Relaxed structures: Pa-3 MgSe2(100) on Pnma GeSe(100)

3 cells of MgSe2(100) on 7 of GeSe(100), with [011] along [02-1]; the film is strained by +1.3% and −3.9% in the plane and +1.0% along its normal. The learned potential PET-MAD placed the film on the substrate, for up to three pairs of terminations. DFT then relaxed up to 6 Å on each side of the interface, with the rest of the substrate held and the rest of the film rigid, and the same atoms of each slab alone.

The interface (70 Ge, 36 Mg and 142 Se atoms), relaxed in r2SCAN+rVV10:
248
Lattice="-7.5709 4.5711 0 -3.7854 -13.7133 0 0 0 60.48" pbc="T T F"
Ge -4.737 -10.894 7.468
Ge -8.523 -6.323 7.468
Ge -4.737 -6.323 7.468
Ge -8.523 -1.752 7.468
Ge -4.737 -1.752 7.468
Ge -0.952 -1.752 7.468
Ge -4.738 2.819 7.468
Se -10.413 -9.177 7.68
Se -6.628 -9.177 7.68
Se -2.842 -9.177 7.68
Se -6.628 -4.606 7.68
Se -2.842 -4.606 7.68
Se -6.628 -0.035 7.68
Se -2.842 -0.035 7.68
Se -4.734 -11.452 9.941
Se -8.519 -6.88 9.941
Se -4.734 -6.88 9.941
Se -8.519 -2.309 9.941
Se -4.734 -2.309 9.941
Se -0.948 -2.309 9.941
Se -4.734 2.262 9.941
Ge -10.412 -8.59 10.157
Ge -6.627 -8.59 10.157
Ge -2.841 -8.59 10.157
Ge -6.627 -4.019 10.157
Ge -2.841 -4.019 10.157
Ge -6.627 0.552 10.157
Ge -2.841 0.552 10.157
Ge -8.517 -9.674 12.984
Ge -4.732 -9.674 12.984
Ge -8.517 -5.103 12.984
Ge -4.732 -5.103 12.984
Ge -8.517 -0.531 12.984
Ge -4.732 -0.531 12.984
Ge -0.946 -0.531 12.984
Se -6.624 -11.376 13.252
Se -10.41 -6.805 13.252
Se -6.625 -6.805 13.252
Se -2.839 -6.805 13.252
Se -6.625 -2.234 13.252
Se -2.839 -2.234 13.252
Se -6.625 2.337 13.252
Se -8.517 -9.091 15.481
Se -4.732 -9.091 15.481
Se -8.517 -4.52 15.481
Se -4.732 -4.519 15.481
Se -8.517 0.052 15.481
Se -4.732 0.052 15.481
Se -0.946 0.052 15.481
Ge -6.625 -11.959 15.748
Ge -10.41 -7.388 15.748
Ge -6.625 -7.388 15.748
Ge -2.839 -7.388 15.748
Ge -6.624 -2.817 15.748
Ge -2.839 -2.817 15.748
Ge -6.625 1.754 15.748
Ge -4.732 -10.896 18.436
Ge -8.517 -6.325 18.436
Ge -4.732 -6.325 18.436
Ge -8.517 -1.754 18.436
Ge -4.732 -1.754 18.436
Ge -0.946 -1.754 18.436
Ge -4.732 2.817 18.436
Se -10.41 -9.194 18.704
Se -6.625 -9.194 18.704
Se -2.839 -9.194 18.704
Se -6.625 -4.623 18.704
Se -2.839 -4.623 18.704
Se -6.625 -0.052 18.704
Se -2.839 -0.052 18.704
Se -4.732 -11.479 20.933
Se -8.517 -6.908 20.933
Se -4.732 -6.908 20.933
Se -8.517 -2.337 20.933
Se -4.732 -2.337 20.933
Se -0.946 -2.337 20.933
Se -4.732 2.234 20.933
Ge -10.41 -8.611 21.201
Ge -6.625 -8.611 21.201
Ge -2.839 -8.611 21.201
Ge -6.624 -4.04 21.201
Ge -2.839 -4.04 21.201
Ge -6.625 0.531 21.201
Ge -2.839 0.531 21.201
Ge -8.517 -9.674 23.889
Ge -4.732 -9.674 23.889
Ge -8.517 -5.103 23.889
Ge -4.732 -5.103 23.889
Ge -8.517 -0.531 23.889
Ge -4.732 -0.531 23.889
Ge -0.946 -0.531 23.889
Se -6.624 -11.376 24.156
Se -10.41 -6.805 24.156
Se -6.625 -6.805 24.156
Se -2.839 -6.805 24.156
Se -6.625 -2.234 24.156
Se -2.839 -2.234 24.156
Se -6.625 2.337 24.156
Se -8.517 -9.091 26.385
Se -4.732 -9.091 26.385
Se -8.517 -4.52 26.385
Se -4.732 -4.519 26.385
Se -8.517 0.052 26.385
Se -4.732 0.052 26.385
Se -0.946 0.052 26.385
Ge -6.625 -11.959 26.653
Ge -10.41 -7.388 26.653
Ge -6.625 -7.388 26.653
Ge -2.839 -7.388 26.653
Ge -6.624 -2.817 26.653
Ge -2.839 -2.817 26.653
Ge -6.625 1.754 26.653
Ge -8.501 -6.289 29.395
Ge -0.956 -1.704 29.403
Ge -4.714 -10.877 29.45
Ge -4.739 -6.317 29.461
Ge -8.508 -1.756 29.523
Ge -4.737 -1.707 29.457
Ge -4.737 2.807 29.522
Se -6.603 -4.581 29.59
Se -10.394 -9.169 29.672
Se -6.623 -9.194 29.692
Se -2.827 -9.148 29.683
Se -2.844 -4.621 29.692
Se -6.639 -0.008 29.703
Se -2.85 0.015 29.653
Se -4.716 -11.447 31.943
Se -8.485 -6.847 31.885
Se -4.733 -2.291 31.948
Se -0.972 -2.26 31.889
Se -4.742 -6.921 31.984
Se -8.497 -2.32 32.023
Se -4.736 2.242 32.039
Ge -6.602 -4.055 32.112
Ge -2.83 -3.996 32.149
Ge -6.642 -8.617 32.167
Ge -2.826 -8.611 32.167
Ge -10.373 -8.541 32.15
Ge -2.827 0.517 32.152
Ge -6.676 0.587 32.179
Se -9.709 -7.834 35.103
Se -3.402 -6.267 35.111
Se -4.628 -0.215 35.111
Se -4.614 -9.782 35.155
Se -5.821 -3.728 35.243
Se -7.045 2.354 35.217
Mg -4.653 -12.259 36.048
Mg -8.672 -10.035 36.093
Mg -2.425 -8.505 36.081
Mg -5.927 -6.2 36.083
Mg -3.614 -2.409 36.115
Mg -7.164 -0.11 36.057
Se -8.661 -6.174 36.51
Se -2.321 -4.673 36.536
Se -7.516 -2.675 36.535
Se -1.169 -1.145 36.501
Se -3.583 1.416 36.517
Se -6.251 -8.774 36.559
Se -4.238 -11.449 38.515
Se -5.503 -5.355 38.527
Se -6.764 0.734 38.514
Se -9.418 -9.463 38.555
Se -3.115 -7.94 38.56
Se -4.374 -1.845 38.564
Mg -9.169 -6.894 39.138
Mg -4.124 0.723 39.147
Mg -7.972 2.991 39.145
Mg -5.449 -9.2 39.171
Mg -2.859 -5.372 39.151
Mg -6.719 -3.104 39.16
Se -7.738 -10.465 39.891
Se -6.581 -6.944 39.922
Se -9.002 -4.37 39.89
Se -2.685 -2.842 39.892
Se -7.837 -0.848 39.923
Se -1.527 0.673 39.91
Se -9.738 -7.696 41.735
Se -3.429 -6.172 41.735
Se -4.691 -0.078 41.735
Se -4.576 -9.679 41.755
Se -5.838 -3.584 41.755
Se -7.1 2.511 41.755
Mg -4.782 -12.234 42.447
Mg -8.565 -9.95 42.442
Mg -6.044 -6.139 42.447
Mg -9.827 -3.856 42.442
Mg -3.518 -2.332 42.442
Mg -7.306 -0.044 42.447
Se -6.241 -8.695 43.129
Se -8.664 -6.115 43.148
Se -2.355 -4.591 43.148
Se -7.503 -2.601 43.129
Se -1.194 -1.077 43.129
Se -3.617 1.504 43.148
Se -4.246 -11.443 44.991
Se -9.399 -9.459 45.011
Se -3.09 -7.936 45.011
Se -5.507 -5.349 44.991
Se -4.352 -1.841 45.011
Se -6.769 0.746 44.991
Mg -5.414 -9.188 45.698
Mg -9.197 -6.903 45.695
Mg -2.888 -5.379 45.695
Mg -6.676 -3.094 45.698
Mg -4.15 0.716 45.695
Mg -7.938 3.001 45.698
Se -7.734 -10.444 46.383
Se -6.581 -6.93 46.406
Se -8.996 -4.349 46.383
Se -2.687 -2.825 46.383
Se -7.843 -0.835 46.406
Se -1.534 0.688 46.406
Se -9.738 -7.696 48.242
Se -3.429 -6.172 48.242
Se -4.691 -0.078 48.242
Se -4.576 -9.679 48.262
Se -5.838 -3.584 48.262
Se -7.1 2.511 48.262
Mg -4.752 -12.205 49
Mg -8.604 -9.944 48.988
Mg -6.014 -6.11 49
Mg -9.866 -3.849 48.988
Mg -3.556 -2.325 48.988
Mg -7.276 -0.015 49
Se -6.274 -8.674 49.567
Se -8.651 -6.091 49.611
Se -2.342 -4.568 49.611
Se -7.536 -2.579 49.567
Se -1.227 -1.055 49.567
Se -3.604 1.527 49.611
Se -4.226 -11.509 51.633
Se -9.382 -9.514 51.614
Se -3.073 -7.99 51.614
Se -5.488 -5.414 51.633
Se -4.335 -1.896 51.614
Se -6.75 0.681 51.633
Mg -5.539 -9.24 52.016
Mg -6.801 -3.145 52.016
Mg -0.492 -1.621 52.016
Mg -9.062 -6.911 52.057
Mg -2.752 -5.387 52.057
Mg -4.014 0.707 52.057
Se -7.708 -10.548 52.957
Se -6.549 -7.05 53.021
Se -8.97 -4.453 52.957
Se -2.661 -2.929 52.957
Se -7.811 -0.956 53.021
Se -1.502 0.568 53.021

The strained slab of Pa-3 MgSe2(100) alone (36 Mg and 72 Se atoms), relaxed in r2SCAN+rVV10:
108
Lattice="-7.5709 4.5711 0 -3.7854 -13.7133 0 0 0 32" pbc="T T F"
Se -9.683 -7.827 7.032
Se -3.373 -6.303 7.032
Se -4.635 -0.209 7.032
Se -4.57 -9.822 7.091
Se -5.832 -3.727 7.091
Se -7.094 2.368 7.09
Mg -4.628 -12.277 8.004
Mg -8.711 -10.039 8.038
Mg -2.402 -8.515 8.038
Mg -5.89 -6.182 8.004
Mg -3.664 -2.42 8.038
Mg -7.152 -0.088 8.004
Se -6.227 -8.775 8.445
Se -8.645 -6.199 8.44
Se -2.336 -4.675 8.441
Se -7.489 -2.68 8.445
Se -1.18 -1.156 8.445
Se -3.598 1.42 8.44
Se -4.234 -11.452 10.452
Se -9.423 -9.468 10.493
Se -3.114 -7.945 10.493
Se -5.496 -5.357 10.452
Se -4.375 -1.85 10.493
Se -6.758 0.738 10.452
Mg -5.452 -9.203 11.076
Mg -9.166 -6.899 11.067
Mg -2.857 -5.376 11.068
Mg -6.714 -3.108 11.076
Mg -4.118 0.719 11.067
Mg -7.976 2.987 11.076
Se -7.731 -10.469 11.812
Se -6.577 -6.95 11.837
Se -8.993 -4.374 11.812
Se -2.684 -2.851 11.812
Se -7.839 -0.855 11.837
Se -1.53 0.668 11.837
Se -4.576 -9.687 13.671
Se -9.738 -7.704 13.651
Se -3.428 -6.181 13.651
Se -5.837 -3.592 13.671
Se -4.69 -0.086 13.651
Se -7.099 2.503 13.671
Mg -4.782 -12.242 14.363
Mg -8.564 -9.959 14.358
Mg -6.043 -6.147 14.363
Mg -9.826 -3.864 14.358
Mg -3.517 -2.34 14.358
Mg -7.305 -0.052 14.363
Se -6.241 -8.704 15.045
Se -7.503 -2.609 15.045
Se -1.193 -1.085 15.045
Se -8.663 -6.123 15.064
Se -2.354 -4.599 15.064
Se -3.616 1.496 15.064
Se -4.245 -11.452 16.907
Se -9.398 -9.468 16.927
Se -3.089 -7.944 16.927
Se -5.507 -5.357 16.907
Se -4.351 -1.849 16.927
Se -6.768 0.738 16.907
Mg -5.414 -9.197 17.614
Mg -9.196 -6.911 17.61
Mg -2.887 -5.387 17.61
Mg -6.675 -3.102 17.614
Mg -4.149 0.707 17.61
Mg -7.937 2.993 17.614
Se -7.734 -10.452 18.299
Se -6.58 -6.938 18.322
Se -8.995 -4.357 18.299
Se -2.686 -2.833 18.299
Se -7.842 -0.844 18.322
Se -1.533 0.68 18.322
Se -4.576 -9.687 20.178
Se -9.738 -7.704 20.157
Se -3.428 -6.181 20.157
Se -5.837 -3.592 20.178
Se -4.69 -0.086 20.157
Se -7.099 2.503 20.178
Mg -4.752 -12.213 20.916
Mg -8.603 -9.952 20.904
Mg -6.013 -6.118 20.916
Mg -9.865 -3.857 20.904
Mg -3.556 -2.334 20.904
Mg -7.275 -0.023 20.916
Se -6.273 -8.682 21.482
Se -8.65 -6.1 21.527
Se -2.341 -4.576 21.527
Se -7.535 -2.587 21.482
Se -1.226 -1.063 21.482
Se -3.603 1.519 21.527
Se -4.225 -11.517 23.548
Se -9.381 -9.522 23.53
Se -3.072 -7.998 23.53
Se -5.487 -5.422 23.548
Se -4.334 -1.904 23.53
Se -6.749 0.672 23.548
Mg -5.538 -9.248 23.931
Mg -6.8 -3.153 23.931
Mg -0.491 -1.629 23.931
Mg -9.061 -6.919 23.973
Mg -2.752 -5.396 23.973
Mg -4.013 0.699 23.973
Se -7.707 -10.556 24.873
Se -6.548 -7.059 24.937
Se -8.969 -4.461 24.873
Se -2.66 -2.938 24.873
Se -7.81 -0.964 24.937
Se -1.501 0.56 24.937
